Relaxed structures: amorphous Ge26Se55.5S18.5

A learned potential made each cell by melting and quenching, and set its density. DFT then relaxed only the atoms.

A cell of the glass (Ge21S15Se45), relaxed in r2SCAN-D3:
81
Lattice="13.8017 0 0 0 13.8017 0 0 0 13.8017" pbc="T T T"
Se 8.258 4.613 0.017
Ge 0.019 6.058 0.103
Se 10.573 1.292 0.185
Se 0.485 12.612 0.3
Se 4.101 0.694 0.517
Se 2.697 3.776 0.53
S 5.937 8.708 0.524
Ge 5.403 10.872 0.512
Se 6.272 3.719 0.851
Se 13.427 8.274 0.895
Se 12.306 4.436 0.957
Se 2.175 5.984 1.084
Ge 2.576 12.912 1.39
S 3.419 10.843 1.489
Se 7.153 12.158 1.463
Ge 5.84 0.24 2.095
Se 7.082 2.215 2.498
Ge 13.574 13.038 2.527
Se 8.749 7.893 2.551
Ge 6.444 8.324 2.684
Se 12.166 1.113 3.013
S 10.258 0.018 3.17
S 1.765 13.531 3.386
Se 5.059 6.54 3.498
S 12.65 11.246 3.51
Se 10.124 4.183 4.106
Se 1.832 8.949 4.099
S 4.995 13.395 4.082
Se 5.785 9.949 4.267
Se 11.835 8.067 4.492
Ge 10.994 12.281 4.625
Ge 4.069 8.338 4.681
Ge 9.559 8.658 4.655
Se 9.022 10.995 4.857
Se 4.378 1.483 5.006
Se 12.091 4.201 5.436
Se 8.308 4.012 5.503
Se 8.047 1.63 5.824
Ge 11.916 6.431 6.203
Se 8.503 7.298 6.324
Ge 1.789 9.464 6.42
Se 1.72 11.841 6.536
Se 11.834 13.503 6.485
Se 5.955 1.605 6.776
Se 3.684 8.15 7.009
Se 0.016 6.751 7.629
S 10.228 6.838 7.615
S 0.034 8.955 7.671
S 10.634 10.221 8.043
Ge 10.625 12.407 8.209
Se 0.976 1.564 8.27
S 8.48 12.839 8.286
Ge 8.3 10.494 8.473
S 3.068 0.781 8.587
Ge 2.732 12.383 8.587
Se 4.859 11.398 8.727
Se 1.317 3.788 8.777
Se 5.498 7.919 9.731
S 7.886 5.585 9.934
Se 7.09 3.544 10.215
Se 11.732 13.11 10.237
S 1.825 11.661 10.511
Ge 9.768 8.115 10.825
Se 3.505 8.332 10.845
Ge 3.841 10.687 10.754
Se 12.287 9.276 10.961
Se 8.691 10.488 11.11
Ge 1.122 3.873 11.189
S 10.682 3.924 11.248
Se 6.962 6.973 11.374
Ge 10.924 11.237 11.379
Se 0.055 5.985 11.524
Se 0.006 1.985 12.039
Ge 8.675 3.194 11.951
Se 3.339 3.857 12.069
Se 5.472 11.682 12.116
Se 8.825 0.911 12.44
Ge 11.858 3.005 12.897
S 10.057 7.53 13.083
Ge 11.702 8.958 13.278
Se 11.109 11.23 13.756

A cell of the glass (Ge21S15Se45), relaxed in r2SCAN-D3:
81
Lattice="13.8017 0 0 0 13.8017 0 0 0 13.8017" pbc="T T T"
Se 3.309 2.229 0.094
Ge 7.218 4.222 0.068
S 0.296 0.258 0.202
S 3.41 8.567 0.356
Ge 7.898 10.595 0.384
S 11.149 12.186 0.44
Se 5.411 1.179 0.652
S 8.451 8.399 1.12
Se 10.752 2.146 1.41
Ge 13.152 12.435 1.411
Ge 1.887 1.046 1.515
Se 11.328 7.1 1.674
S 0.669 10.685 1.798
Se 5.785 11.091 1.819
S 2.934 5.42 1.928
Ge 10.568 13.642 2.05
S 12.848 5.507 2.126
Se 6.873 3.648 2.374
Ge 3.444 7.596 2.385
Se 8.367 13.407 2.86
Se 0.67 2.564 3.07
S 5.533 7.451 3.099
Se 2.733 13.398 3.209
Se 8.622 4.889 3.318
Se 12.014 8.582 3.325
Ge 9.957 2.939 3.503
Ge 6.187 9.587 3.519
Se 12.397 13.156 3.538
Ge 2.246 4.381 3.745
Se 2.013 8.606 3.901
Se 8.525 9.28 4.016
Ge 12.578 5.345 4.349
Se 8.892 1.093 4.62
Ge 2.078 1.352 4.698
Se 3.815 2.979 4.86
Se 11.347 7.213 5.135
Se 11.619 3.331 5.158
Se 0.919 5.349 5.422
Se 8.942 11.083 5.443
Se 5.207 10.4 5.544
Ge 3.478 8.85 5.757
Se 1.052 11.301 5.942
S 0.823 0.99 6.491
Se 6.356 6.732 6.541
Se 4.066 6.739 6.759
S 1.936 9.688 7.165
Ge 1.732 12.943 7.512
Se 11.493 12.777 7.582
Se 4.105 13.023 7.631
Ge 9.042 10.233 7.693
Se 7.586 13.228 7.907
Se 9.114 7.878 8.148
S 7.019 7.483 8.587
S 11.03 10.862 8.581
Se 11.79 2.632 8.693
Se 7.204 11.132 8.902
Se 1.32 3.98 9
Se 0.19 7.798 8.98
Ge 10.813 0.54 9.255
Se 8.468 0.697 9.64
Se 0.843 12.233 9.625
Se 4.456 13.243 9.939
Se 1.54 1.867 9.996
S 12.602 6.527 10.168
Se 3.602 9.35 10.282
Ge 13.037 1.994 10.602
Ge 2.914 11.605 10.673
Ge 0.369 5.118 10.889
Ge 1.551 8.34 10.873
S 11.858 0.208 11.224
Se 9.21 6.437 11.752
Se 1.993 6.349 12.072
Se 6.887 9.606 12.068
S 0.345 9.673 12.225
Se 13.089 3.615 12.347
Se 6.638 2.145 12.76
Ge 7.588 7.631 13.026
Se 3.177 11.993 12.998
Se 5.826 5.999 13.209
Se 9.498 4.718 13.33
Ge 1.869 10.168 13.775

A cell of the glass (Ge21S15Se45), relaxed in r2SCAN-D3:
81
Lattice="13.8017 0 0 0 13.8017 0 0 0 13.8017" pbc="T T T"
Se 4.789 2.69 0.036
Ge 4.511 5.05 0.187
Se 11.745 1.415 0.271
S 11.886 7.234 0.633
Se 6.417 6.422 0.663
Se 9.768 6.725 0.726
Se 0.932 12.775 1.353
Se 8.381 3.406 1.461
Se 13.003 5.711 1.863
Se 3.217 5.408 2.162
Se 2.231 3.245 2.405
Se 4.425 8.636 2.462
S 8.014 9.674 2.478
Se 7.153 13.463 2.516
Se 4.068 10.939 2.729
Ge 9.193 7.802 2.8
Ge 7.426 1.954 3.066
S 11.33 12.23 3.132
S 0.337 3.572 3.22
Ge 13.547 12.141 3.31
S 5.476 2.86 3.715
Ge 6.446 8.677 3.733
Se 11.187 8.411 3.901
Ge 12.219 6.271 4.064
Se 7.599 6.623 4.119
Se 0.499 10.004 4.065
Ge 2.652 10.813 4.624
Se 10.751 4.452 4.67
Ge 7.595 13.421 4.864
Se 8.796 1.672 4.988
Se 0.256 13.677 5.038
Se 2.549 13.161 5.082
Se 10.977 12.391 5.373
Se 0.333 6.249 5.507
Se 8.843 11.544 5.65
Ge 5.268 2.029 5.765
Se 5.999 9.862 5.762
S 5.649 13.619 5.964
Se 3.733 9.321 6.19
Se 3.028 2.325 6.454
Se 11.563 3.622 6.698
Se 11.159 8.179 7.231
Se 2.819 6.106 7.314
Se 6.312 3.35 7.441
Ge 13.311 7.27 7.507
Se 13.732 10.886 7.506
Se 1.194 8.944 7.921
S 10.024 4.025 8.218
Ge 4.157 3.085 8.393
S 4.085 12.068 8.655
Se 7.444 0.026 9.096
S 3.022 4.922 9.091
Se 13.263 5.767 9.371
Ge 10.837 8.737 9.525
Se 0.107 12.177 9.487
Se 10.059 10.963 9.707
Ge 10.977 5.349 9.785
Ge 5.24 13.509 9.95
S 4.612 8.764 10.065
Se 4.025 1.72 10.341
S 10.558 0.947 10.408
Se 9.422 7.057 10.379
Ge 3.886 10.856 10.526
S 12.653 8.92 10.796
Ge 12.183 11.108 10.788
Ge 8.389 1.204 10.911
Se 0.18 2.314 11.146
Se 7.644 3.454 11.268
Se 1.818 10.452 11.627
Se 0.909 0.164 11.79
Ge 11.729 2.226 11.843
Se 5.219 12.207 11.944
Se 11.15 4.481 12.019
S 3.537 5.82 12.147
Ge 4.36 7.936 12.112
S 6.5 7.698 12.668
Se 7.753 0.33 13.023
S 11.919 11.635 12.953
Ge 7.123 2.577 13.406
Se 3.124 9.526 13.39
Ge 13.152 13.405 13.517

A cell of the glass (Ge21S15Se45), relaxed in r2SCAN-D3:
81
Lattice="13.8017 0 0 0 13.8017 0 0 0 13.8017" pbc="T T T"
Se 4.64 7.832 0.05
S 10.779 9.799 0.444
Ge 1.707 1.963 0.627
Ge 8.343 12.492 0.643
Se 8.152 7.021 0.7
Se 6.566 0.273 0.916
Se 7.121 10.47 0.988
Ge 1.272 12.026 1.108
Se 0.417 3.836 1.289
Se 3.929 2.374 1.395
Se 8.672 3.399 1.411
Ge 8.928 9.101 1.543
S 0.654 0.293 1.72
Se 3.377 11.298 1.996
Se 10.216 12.548 2.183
S 0.017 10.558 2.271
Ge 8.958 5.512 2.354
Se 2.163 7.567 3.132
S 10.913 6.194 3.216
Ge 1.919 9.91 3.249
Se 6.27 13.761 3.234
S 9.629 0.3 3.62
Se 11.432 1.71 3.665
Se 9.282 9.434 3.882
Se 6.843 2.111 4.037
S 7.746 5.845 4.201
Ge 9.474 7.213 4.64
S 2.923 1.784 4.835
Se 12.531 12.145 4.796
Se 0.812 4.757 5.232
Ge 1.147 7.112 5.238
Se 10.619 3.031 5.375
Se 2.747 13.434 5.372
Ge 4.967 2.395 5.475
Se 12.882 8.259 5.502
S 2.091 10.398 5.457
Se 4.812 4.734 5.767
Ge 13.701 10.44 5.912
Ge 2.662 4.903 6.729
Se 9.382 7.164 7.031
Ge 12.497 12.987 6.998
Se 2.583 7.252 7.119
Se 13.606 1.262 7.238
Ge 11.318 1.901 7.357
Ge 4.023 13.365 7.39
Se 5.578 1.312 7.482
S 5.131 11.419 7.562
S 9.849 9.248 7.68
S 10.476 13.646 7.702
S 13.481 11.227 7.993
Se 2.237 3.413 8.521
Se 10.738 3.506 8.994
Se 12.123 6.907 9.244
S 6.235 11.962 9.212
Se 2.752 13.329 9.438
Ge 10.692 8.723 9.713
Se 4.067 4.114 9.874
Se 2.825 9.651 9.893
Se 8.912 2.35 10.039
Se 3.446 7.375 10.376
S 11.708 10.435 10.728
Ge 4.707 12.825 10.671
Se 13.668 7.038 11.059
S 8.998 8.56 11.197
Se 0.481 4.821 11.286
Se 8.246 4.062 11.42
Se 5.787 1.007 11.455
Se 5.417 7.45 11.505
Ge 3.967 2.555 11.692
Se 1.821 1.565 12.061
Se 9 12.443 12.14
Ge 2.615 10.315 12.162
Ge 10.012 10.292 12.187
Se 0.723 11.69 12.627
Se 11.497 2.206 12.725
Se 4.498 11.649 12.71
Ge 12.908 4.106 13.12
Ge 9.881 3.86 13.201
Se 4.369 3.981 13.547
Se 11.269 5.777 13.452
Se 2.429 8.32 13.487

A cell of the glass (Ge21S15Se45), relaxed in r2SCAN-D3:
81
Lattice="13.8017 0 0 0 13.8017 0 0 0 13.8017" pbc="T T T"
Se 6.49 3.004 0.614
Ge 5.314 5.037 0.554
Se 2.933 8.331 0.911
Se 3.05 4.546 0.957
Ge 1.127 9.849 1.106
Se 11.362 2.726 1.638
Se 10.904 6.084 1.85
Se 1.755 12.028 1.849
Se 6.053 6.762 2.05
Ge 13.164 6.845 2.019
S 5.278 10.784 2.191
Se 7.971 13.264 2.17
S 11.723 0.635 2.286
Ge 2.725 6.42 2.388
Se 13.126 9.164 2.452
S 11.173 11.529 3.237
Ge 3.461 11.38 3.342
Ge 10.002 13.453 3.354
Ge 6.888 11.599 3.517
Se 0.783 5.862 3.626
Se 4.604 6.34 3.839
Se 8.38 9.797 3.947
S 4.018 13.191 4.529
S 2.893 9.642 4.631
Se 10.849 3.832 4.841
Se 11.763 11.337 5.347
Se 7.083 8.515 5.387
Se 5.791 12.321 5.519
Se 0.062 12.38 5.546
Se 7.863 1.516 5.567
Se 9.614 13.74 5.697
Ge 1.383 10.452 6.061
Ge 9.156 3.294 6.427
Se 12.638 4.089 6.389
S -0.001 8.731 6.355
Se 7.651 5.129 6.53
S 4.647 3.03 6.874
S 10.187 8.949 7.045
Se 11.01 6.875 7.247
S 1.627 5.617 7.433
Se 8.049 9.126 7.487
S 1.796 0.991 7.621
S 12.248 2.355 7.649
Se 2.571 11.11 8.012
Ge 6.076 4.316 8.074
Ge 0.6 7.528 8.142
Ge 3.651 1.878 8.494
Se 10.262 2.858 8.518
Se 5.015 6.323 8.689
Se 5.298 0.207 8.87
Ge 1.417 13.002 8.928
Ge 2.922 5.307 9.246
Se 12.323 6.952 9.179
Se 12.902 12.917 9.404
Se 2.049 8.534 9.736
Se 7.076 3.127 9.881
S 3.089 3.262 10.16
Se 8.732 6.44 10.285
Se 9.238 10.241 10.416
Se 5.261 10.548 10.49
Ge 4.584 12.813 10.766
Se 1.934 6.516 11.012
Se 2.278 13.052 11.124
Ge 7.395 4.885 11.469
Ge 9.156 8.264 11.742
Ge 7.301 10.723 11.696
Ge 12.819 13.507 11.746
Se 11.197 4.357 11.883
Se 10.639 0.609 12.065
Se 5.409 5.926 12.159
Se 7.579 12.988 12.331
S 11.241 8.142 12.497
Se 0.226 1.605 12.564
S 0.416 10.145 12.786
Se 5.373 13.525 12.859
Ge 11.837 2.38 13.114
Se 12.577 11.579 13.166
Se 8.447 3.813 13.349
Se 7.518 8.97 13.306
Ge 11.636 6.139 13.375
S 0.023 6.28 13.766

A cell of the glass (Ge21S15Se45), relaxed in r2SCAN-D3:
81
Lattice="13.8017 0 0 0 13.8017 0 0 0 13.8017" pbc="T T T"
Ge 1.949 1.804 0.034
Ge 5.625 1.98 0.009
Se 12.291 4.94 0.131
Ge 4.03 12.593 0.399
Se 6.201 13.554 0.568
Se 1.727 7.808 0.898
Se 10.412 1.69 0.988
S 7.1 3.398 0.984
Se 3.742 2.678 1.255
Se 0.081 1.322 1.427
Se 10.111 9.681 1.811
Ge 13.112 3.504 1.935
Se 10.236 12.033 1.894
Ge 12.42 9.161 2.002
Ge 5.918 7.288 2.116
Se 8.337 2.079 2.168
S 4.283 5.908 2.192
Se 6.749 10.702 2.216
Se 3.012 12.498 2.573
Ge 0.774 6.573 2.694
S 1.179 4.399 2.789
Se 12.285 7.022 3.066
Se 5.1 9.294 3.083
Se 7.86 6.469 3.254
Se 13.557 10.796 3.285
Se 4.37 0.014 3.936
Se 11.738 3.594 3.93
Ge 11.549 11.929 3.878
Se 10.614 1.614 4.328
Se 2.009 7.7 4.337
Se 4.668 4.464 4.408
Se 12.448 0.15 4.77
S 8.379 10.643 5.027
Ge 6.628 5.71 5.101
Se 10.418 10.787 5.711
Se 5.246 12.433 5.679
Se 7.534 12.643 5.783
Se 4.847 2.506 6.044
S 7.981 4.422 6.29
S 6.194 7.582 6.298
Ge 1.539 6.862 6.466
Se 1.38 12.714 6.684
Se 2.096 4.579 6.91
Se 0.114 10.748 6.898
S 3.006 8.417 7.129
Se 13.168 7.347 7.293
Se 12.663 2.012 7.538
Ge 6.372 3.443 7.497
Ge 0.352 0.297 8.347
Ge 0.552 3.466 8.36
Ge 6.219 6.946 8.423
Se 9.58 8.499 8.417
Se 7.507 1.707 8.618
Se 5.295 4.878 9.073
Se 1.958 1.79 9.284
Ge 3.145 8.589 9.299
Ge 0.354 10.725 9.265
Se 8.368 6.764 9.389
Se 8.89 10.431 9.486
Ge 13.782 7.21 9.578
S 5.298 8.498 9.805
S 13.341 12.71 9.928
Se 12.858 4.939 10.004
S 2.46 10.602 10.006
S 2.055 6.876 10.262
Se 12.731 9.169 10.424
Ge 7.49 2.334 10.875
Se 12.199 1.686 11.637
S 5.391 2.458 11.629
S 9.527 10.108 11.627
S 8.638 0.605 11.703
Se 8.956 4.067 11.655
Ge 13.255 3.71 12.184
S 1.634 3.543 12.422
Ge 10.018 2.135 12.515
Se 8.024 11.354 12.62
Se 2.481 13.62 12.678
Se 4.176 10.49 13.117
Se 6.733 7.669 13.687
Se 13.569 8.757 13.775
Ge 6.412 9.986 13.779
